Relaxed point defects in Pb3CdBr8 (P63mc)

Each is one defect in a periodic cell, named by the atoms that it adds and removes. Nearby atoms may have rearranged, and its site needn't be the most stable one. Unless it was free, the lattice is the bulk crystal's, which may come from another functional.

Se in place of one Br atom (Br47Cd6Pb18Se, charge -1), loosely relaxed in r2SCAN:
72
Lattice="0 0 12.9781 13.2509 7.6504 0 0 15.3009 0" pbc="T T T"
Pb 10.997 6.461 0.024
Pb 2.213 14.033 0.008
Pb 0.171 2.691 0.218
Pb 2.158 6.213 0.186
Br 8.838 15.295 1.619
Br 4.468 7.669 1.684
Br 0.036 15.245 1.717
Br 6.838 3.954 1.831
Br 2.42 11.628 1.848
Br 6.381 11.604 1.827
Br 11.161 11.66 1.797
Br 4.412 15.03 1.838
Br 13.134 15.133 1.781
Br 10.797 19.27 1.84
Se 1.956 4.016 1.901
Br 8.774 7.391 1.851
Cd 0.064 5.081 3.375
Cd 4.433 12.751 3.481
Cd 8.811 20.386 3.477
Br 0.063 10.16 4.776
Br 8.865 10.16 4.791
Br 4.42 17.839 4.81
Br 10.839 6.28 4.948
Br 6.762 6.264 4.958
Br 2.084 6.391 5.026
Br 13.207 10.314 5.018
Br 4.423 10.392 4.959
Br 11.35 13.843 5.002
Br 2.406 13.931 4.976
Br 6.481 13.919 4.97
Br 8.832 18.031 4.964
Pb 0.004 12.707 6.437
Pb 11.118 16.551 6.448
Pb 2.216 1.295 6.493
Pb 4.388 5.079 6.49
Pb 6.662 8.921 6.48
Pb 11.024 8.905 6.525
Pb 2.219 8.958 6.544
Pb 8.886 12.683 6.467
Pb 6.596 16.589 6.496
Br 0.015 15.24 8.138
Br 8.877 15.275 8.091
Br 4.459 7.634 8.161
Br 2.444 3.674 8.333
Br 8.777 7.876 8.325
Br 0 7.958 8.333
Br 6.891 11.331 8.288
Br 10.794 11.306 8.338
Br 1.947 11.446 8.312
Br 4.431 15.569 8.333
Br 6.394 18.983 8.325
Br 11.281 18.976 8.258
Cd 8.804 10.139 10.022
Cd 4.44 17.837 10.008
Cd 13.25 17.933 10.006
Br 0.023 5.072 11.296
Br 8.857 5.123 11.299
Br 4.407 12.744 11.281
Br 6.677 8.995 11.4
Br 1.998 9.125 11.434
Br 8.767 12.558 11.404
Br 6.517 16.641 11.417
Br 11.165 16.721 11.39
Br 13.19 20.334 11.411
Br 4.409 4.874 11.477
Br 10.8 9.03 11.484
Br 2.415 16.68 11.49
Pb 11.082 13.995 12.928
Pb 6.614 6.358 12.973
Pb 4.33 10.207 12.965
Pb 6.596 13.986 12.973
Pb 8.855 17.894 12.975

Se in place of one Br atom (Br47Cd6Pb18Se, charge +1), loosely relaxed in r2SCAN:
72
Lattice="0 0 12.9781 13.2509 7.6504 0 0 15.3009 0" pbc="T T T"
Pb 6.552 13.989 0.003
Pb 11.057 13.966 0.022
Pb 6.555 6.238 0.106
Pb 2.123 6.382 0.059
Pb 4.323 10.21 0.091
Pb 8.84 17.848 0.051
Br 13.205 22.911 1.587
Br 4.343 7.615 1.729
Br 8.819 15.225 1.684
Br 2.009 3.943 1.807
Br 8.781 7.377 1.834
Br 11.259 11.546 1.811
Br 4.382 14.999 1.808
Br 2.354 11.604 1.872
Br 6.367 11.611 1.86
Br 6.846 19.173 1.922
Br 10.806 19.329 1.858
Br 13.124 14.949 1.962
Cd 0.048 4.93 3.522
Cd 8.81 5.127 3.498
Cd 4.356 12.719 3.469
Br 0.173 2.391 4.675
Br 4.438 2.574 4.823
Br 0 10.197 4.806
Br 8.8 10.203 4.757
Br 6.391 14.082 4.896
Br 2.047 6.221 5.017
Br 6.836 6.288 5.037
Br 10.925 6.427 4.95
Br 4.486 10.438 5.035
Br 2.37 13.902 4.991
Br 8.938 18.125 5.027
Se 11.352 13.614 5.202
Pb 11.131 8.963 6.296
Pb 8.554 12.809 6.315
Pb 4.405 5.092 6.53
Pb 2.22 8.941 6.491
Pb 6.7 8.943 6.531
Pb 0.02 12.698 6.522
Pb 2.331 16.54 6.527
Pb 11.132 16.57 6.54
Pb 6.651 16.741 6.544
Br 11.681 12.396 7.179
Br 13.213 7.688 8.085
Br 8.827 15.257 8.091
Br 4.416 7.675 8.15
Br 2.444 3.675 8.328
Br 9.002 8.143 8.347
Br 1.964 11.332 8.337
Br 11.263 18.948 8.338
Br 6.393 3.738 8.413
Br 0.059 7.948 8.355
Br 6.925 11.353 8.377
Br 4.527 15.583 8.352
Cd 4.411 2.553 10.027
Cd 13.236 17.857 10.032
Cd 8.581 10.078 10.28
Br 8.733 5.053 11.329
Br 4.393 12.68 11.301
Br 13.231 12.746 11.277
Br 6.521 8.827 11.404
Br 10.858 9.103 11.413
Br 8.845 12.527 11.368
Br 2.351 16.624 11.414
Br 13.193 20.223 11.446
Br 4.317 4.925 11.494
Br 2.02 9.025 11.491
Br 11.198 16.634 11.479
Br 6.444 16.694 11.533
Pb 2.192 13.985 12.948
Pb 0.012 2.569 12.975
Pb 10.947 6.365 12.957

Se in place of one Br atom (Br47Cd6Pb18Se, charge +3), loosely relaxed in r2SCAN:
72
Lattice="0 0 12.9781 13.2509 7.6504 0 0 15.3009 0" pbc="T T T"
Pb 8.803 17.923 0.048
Pb 6.574 6.333 0.105
Pb 10.914 6.47 0.108
Pb 4.259 10.259 0.095
Pb 6.548 14.006 0.055
Pb 2.219 14.089 0.105
Br 2.224 3.822 1.538
Br 4.238 7.594 1.65
Br 8.885 15.274 1.627
Br 13.218 7.832 1.661
Br 0.033 7.337 1.763
Br 11.337 11.614 1.767
Br 6.833 3.947 1.91
Br 8.742 7.481 1.906
Br 2.307 11.632 1.901
Br 6.297 11.568 1.882
Br 4.416 15.049 1.911
Br 10.786 19.345 1.884
Cd 0.301 4.939 2.954
Cd 8.805 5.192 3.474
Cd 4.32 12.717 3.476
Br 4.418 2.555 4.772
Br 8.792 10.117 4.803
Br 0.07 10.273 4.813
Br 1.686 6.216 5.023
Br 6.812 6.329 5.046
Br 10.899 6.37 5.014
Br 4.35 10.327 5.027
Br 13.147 10.757 5.022
Br 2.344 13.887 5.043
Br 6.349 13.853 5.028
Br 8.842 18.186 5.043
Pb 8.729 12.736 6.319
Pb 11.007 16.674 6.324
Pb 6.597 16.594 6.435
Pb 4.491 5.017 6.539
Pb 10.948 8.849 6.519
Pb 6.627 8.913 6.531
Pb 0.011 12.759 6.524
Pb 2.323 16.555 6.536
Pb 2.23 9.049 6.55
Se 12.957 12.93 6.653
Br 8.886 15.275 7.985
Br 0.004 0.069 8.126
Br 4.376 7.611 8.137
Br 11.171 11.799 8.064
Br 13.029 15.038 8.079
Br 7.102 11.485 8.281
Br 4.434 15.549 8.274
Br 11.271 18.718 8.276
Br 6.417 18.984 8.276
Br 2.526 3.641 8.353
Br 8.871 8.047 8.398
Br 1.881 11.273 8.407
Cd 4.486 17.811 10.019
Cd 8.562 10.11 10.32
Cd 13.183 18.139 10.315
Br 13.224 12.761 11.156
Br 6.436 8.913 11.347
Br 1.97 9.03 11.325
Br 10.835 9.068 11.344
Br 13.163 20.577 11.348
Br 4.5 4.948 11.35
Br 8.792 5.164 11.36
Br 8.811 12.54 11.433
Br 4.346 12.758 11.359
Br 2.382 16.579 11.351
Br 11.204 16.702 11.424
Br 6.496 16.641 11.45
Pb 2.229 6.348 12.746
Pb 0.036 2.544 12.753
Pb 11.073 14.011 12.896

Se in place of one Br atom (Br47Cd6Pb18Se, charge +2, atomic moments summing to 0.7 μB), relaxed in r2SCAN:
72
Lattice="0 0 12.9781 13.2509 7.6504 0 0 15.3009 0" pbc="T T T"
Pb 6.695 6.442 0.018
Pb 4.412 10.253 0.086
Pb 6.535 14.045 0.139
Pb 8.746 17.964 0.118
Pb 10.994 21.645 0.058
Br 2.463 3.665 1.379
Br 4.361 7.577 1.609
Br 0.074 15.318 1.576
Br 8.861 15.345 1.726
Br 0.25 7.543 1.832
Br 6.796 4.08 1.904
Br 8.844 7.495 1.867
Br 11.197 11.021 1.884
Br 2.365 11.58 1.885
Br 6.34 11.609 1.923
Br 4.309 15.035 1.893
Br 10.771 19.327 1.918
Se 12.259 13.102 2.682
Cd 8.784 5.249 3.523
Cd 4.304 12.743 3.525
Cd 1.389 4.227 3.688
Br 4.014 2.754 4.846
Br 13.156 17.932 4.841
Br 8.734 10.241 4.901
Br 0.039 2.402 4.984
Br 2.186 6.34 4.997
Br 6.686 6.39 4.993
Br 10.83 6.401 5.008
Br 4.33 10.392 5.008
Br 6.359 13.888 5.004
Br 2.29 13.99 5.018
Br 8.819 18.21 5.019
Pb 6.503 16.661 6.366
Pb 6.539 8.954 6.544
Pb 13.197 20.476 6.492
Pb 2.112 9.093 6.588
Pb 8.609 12.727 6.598
Pb 10.96 16.82 6.571
Pb 4.439 5.152 6.706
Pb 10.855 8.923 6.666
Pb 2.202 16.505 6.768
Br 8.606 15.462 8.074
Br 13.096 7.618 8.287
Br 4.308 7.781 8.254
Br 4.577 15.535 8.344
Br 6.482 18.929 8.316
Br 11.157 19.003 8.341
Br 8.72 7.954 8.425
Br 1.912 11.415 8.369
Br 10.716 11.432 8.393
Br 6.816 11.487 8.377
Br 13.144 15.634 8.361
Br 2.451 3.709 8.46
Cd 4.506 17.828 9.99
Cd 13.222 17.839 10.034
Cd 8.837 10.276 10.078
Br 4.564 5.004 11.308
Br 4.503 12.723 11.327
Br 13.151 12.778 11.319
Br 2.378 16.498 11.271
Br 8.845 20.405 11.317
Br 10.9 8.999 11.425
Br 11.047 16.665 11.415
Br 2.046 9.025 11.455
Br 6.807 9.145 11.513
Br 8.832 12.684 11.517
Br 13.174 20.131 11.506
Br 6.426 16.692 11.581
Pb 0.113 2.44 12.74
Pb 2.308 6.332 12.76
Pb 10.976 14.162 12.89
Pb 2.234 13.92 12.968

Se in place of one Br atom (Br47Cd6Pb18Se, atomic moments summing to 0.6 μB), loosely relaxed in r2SCAN:
72
Lattice="0 0 12.9781 13.2509 7.6504 0 0 15.3009 0" pbc="T T T"
Pb 2.165 6.374 0.029
Pb 6.643 6.354 0.034
Pb 13.228 10.25 0.072
Br 8.835 15.295 1.646
Br 4.409 7.667 1.669
Br 13.242 22.92 1.656
Br 8.838 7.366 1.847
Br 2.446 11.618 1.825
Br 6.388 11.611 1.828
Br 11.209 11.657 1.836
Br 4.394 15.021 1.817
Br 13.241 15.089 1.782
Br 10.823 19.261 1.814
Br 1.903 4.017 1.903
Br 6.891 19.229 1.866
Cd 4.424 12.76 3.492
Cd 8.869 20.379 3.499
Cd 13.171 12.821 3.567
Br 0.054 10.191 4.773
Br 8.869 10.197 4.79
Se 11.03 14.011 4.776
Br 4.45 17.829 4.814
Br 6.491 13.957 4.933
Br 10.909 21.583 4.947
Br 6.845 6.217 5.004
Br 2.003 6.315 4.986
Br 4.45 10.411 4.97
Br 13.239 10.412 4.995
Br 2.386 13.931 4.97
Br 8.885 17.981 4.951
Pb 11.101 16.573 6.411
Pb 4.433 5.062 6.491
Pb 6.685 8.946 6.493
Pb 11.033 8.936 6.507
Pb 2.227 8.954 6.516
Pb 0.01 12.697 6.474
Pb 8.851 12.723 6.463
Pb 2.241 16.591 6.499
Pb 6.626 16.578 6.52
Br 4.46 7.64 8.134
Br 0.017 15.269 8.131
Br 8.892 15.319 8.127
Br 2.452 3.689 8.329
Br 6.376 3.699 8.329
Br 0.05 7.89 8.305
Br 8.846 7.923 8.341
Br 1.967 11.346 8.34
Br 6.834 11.271 8.35
Br 10.828 11.346 8.31
Br 4.417 15.586 8.341
Br 11.279 18.931 8.273
Cd 4.399 2.557 10.012
Cd 8.828 10.205 9.988
Cd 13.245 17.824 9.973
Br 0.004 5.077 11.306
Br 8.81 5.099 11.284
Br 4.414 12.751 11.272
Br 2.047 9.016 11.442
Br 8.821 12.575 11.431
Br 11.187 16.667 11.413
Br 13.215 20.2 11.426
Br 2.339 1.408 11.496
Br 4.414 4.898 11.488
Br 6.805 8.993 11.492
Br 10.88 9.049 11.463
Br 6.458 16.67 11.452
Pb 11.004 6.371 12.962
Pb 4.414 10.227 12.975
Pb 2.215 14.003 12.96
Pb 6.586 14.002 12.967
Pb 11.072 14.024 12.952
Pb 8.833 17.889 12.972

Tl in place of one Pb atom (Br48Cd6Pb17Tl, charge +1), loosely relaxed in r2SCAN:
72
Lattice="0 0 12.9781 13.2509 7.6504 0 0 15.3009 0" pbc="T T T"
Pb 4.468 10.262 0.002
Pb 6.607 14.038 0.037
Tl 11.075 14.014 0.02
Pb 8.819 17.874 0.024
Pb 11.021 21.608 0.01
Br 0.019 0.024 1.603
Br 4.411 7.643 1.6
Br 9.121 15.159 1.606
Br 11.19 11.784 1.716
Br 13.058 15.033 1.712
Br 1.902 4.009 1.83
Br 6.865 3.968 1.827
Br 8.842 7.347 1.827
Br 2.477 11.623 1.821
Br 6.403 11.624 1.842
Br 4.41 15.021 1.831
Br 10.801 19.244 1.839
Cd 8.833 5.102 3.529
Cd 4.413 12.749 3.53
Cd 13.211 12.778 3.515
Br 4.418 2.55 4.777
Br 8.807 10.192 4.801
Br 13.247 17.876 4.801
Br 2.039 6.341 4.871
Br 13.201 10.373 4.882
Br 6.783 6.309 4.975
Br 4.447 10.381 4.969
Br 2.35 13.919 4.984
Br 6.466 13.944 4.962
Br 11.197 13.936 4.961
Br 8.821 18.031 4.962
Br 10.904 21.556 4.965
Pb 2.217 1.315 6.47
Pb 4.387 5.076 6.467
Pb 6.661 8.928 6.531
Pb 11.013 8.918 6.462
Pb 2.194 8.954 6.47
Pb 0.015 12.714 6.534
Pb 8.827 12.714 6.506
Pb 6.578 16.603 6.504
Pb 11.067 16.598 6.504
Br 0 0.026 8.135
Br 4.396 7.635 8.134
Br 8.83 15.301 8.127
Br 2.401 3.716 8.311
Br 6.346 3.719 8.327
Br 0.016 7.899 8.316
Br 8.858 7.876 8.323
Br 2.011 11.336 8.336
Br 10.833 11.327 8.318
Br 4.372 15.6 8.327
Br 6.936 11.351 8.431
Br 11.297 18.921 8.426
Cd 4.385 2.572 9.972
Cd 0.059 10.137 9.965
Cd 8.923 10.154 9.954
Br 4.515 12.793 11.295
Br 8.852 20.32 11.293
Br 13.009 12.901 11.372
Br 2.34 1.402 11.463
Br 4.378 4.928 11.464
Br 2.076 9.013 11.452
Br 10.896 9.006 11.471
Br 6.923 9.104 11.546
Br 9.083 12.781 11.519
Br 11.153 16.367 11.507
Br 6.426 16.694 11.505
Br 13.243 20.058 11.549
Pb 2.198 6.386 12.968
Pb 6.676 6.359 12.961
Pb 13.245 10.22 12.971
Pb 2.25 13.996 12.955
